Relaxed point defects in BiSbS3 (Pnma)

Each is one defect in a periodic cell, named by the atoms that it adds and removes. Nearby atoms may have rearranged, and its site needn't be the most stable one. Unless it was free, the lattice is the bulk crystal's, which may come from another functional.

One S vacancy (Bi12S35Sb12), relaxed in r2SCAN+rVV10:
59
Lattice="0 0 11.1343 11.3277 0 0 11.3277 11.7989 11.1343" pbc="T T T"
Bi 11.497 0.983 1.896
S 8.03 0.983 2.069
S 2.42 0.983 3.51
Bi 5.837 0.983 3.464
S 10.775 2.945 4.195
S 7.003 2.91 4.891
Sb 13.052 2.987 5.134
Sb 9.608 0.983 6.043
Sb 9.59 4.912 6.028
S 15.603 4.873 6.226
S 11.895 0.983 6.989
S 11.883 4.916 6.963
Bi 5.531 2.696 7.413
Bi 16.884 6.883 7.384
S 8.961 2.935 7.699
S 8.969 6.883 7.686
S 3.288 2.903 8.946
S 14.634 6.883 8.996
Bi 11.227 2.94 9.251
Bi 11.224 6.883 9.262
S 6.229 0.983 9.716
S 6.244 4.927 9.751
S 17.572 8.838 9.751
S 9.955 0.983 10.509
S 9.928 4.917 10.473
S 9.928 8.849 10.473
Sb 3.904 0.983 10.606
Sb 15.282 4.937 10.653
Sb 15.282 8.829 10.653
Sb 7.338 6.883 11.538
Sb 7.382 3.038 11.555
Sb 18.709 10.727 11.555
S 12.738 2.965 11.806
S 12.703 6.883 11.811
S 12.738 10.8 11.806
S 5.094 2.95 12.497
S 16.363 6.883 12.487
S 16.422 10.815 12.497
Bi 11.401 4.915 13.027
Bi 11.401 8.85 13.027
S 7.979 4.921 13.248
S 19.307 8.844 13.248
S 13.659 4.917 14.59
S 13.659 8.848 14.59
Bi 5.707 4.896 14.862
Bi 17.035 8.869 14.862
S 10.75 6.883 15.325
S 10.775 10.82 15.329
S 7.037 6.883 16.019
S 18.331 10.855 16.025
Sb 13.051 6.883 16.269
Sb 13.052 10.778 16.268
Sb 9.59 8.853 17.162
S 15.603 8.893 17.36
S 11.883 8.849 18.097
Bi 16.858 11.069 18.547
S 20.288 10.831 18.833
S 14.616 10.862 20.08
Bi 11.227 10.825 20.385
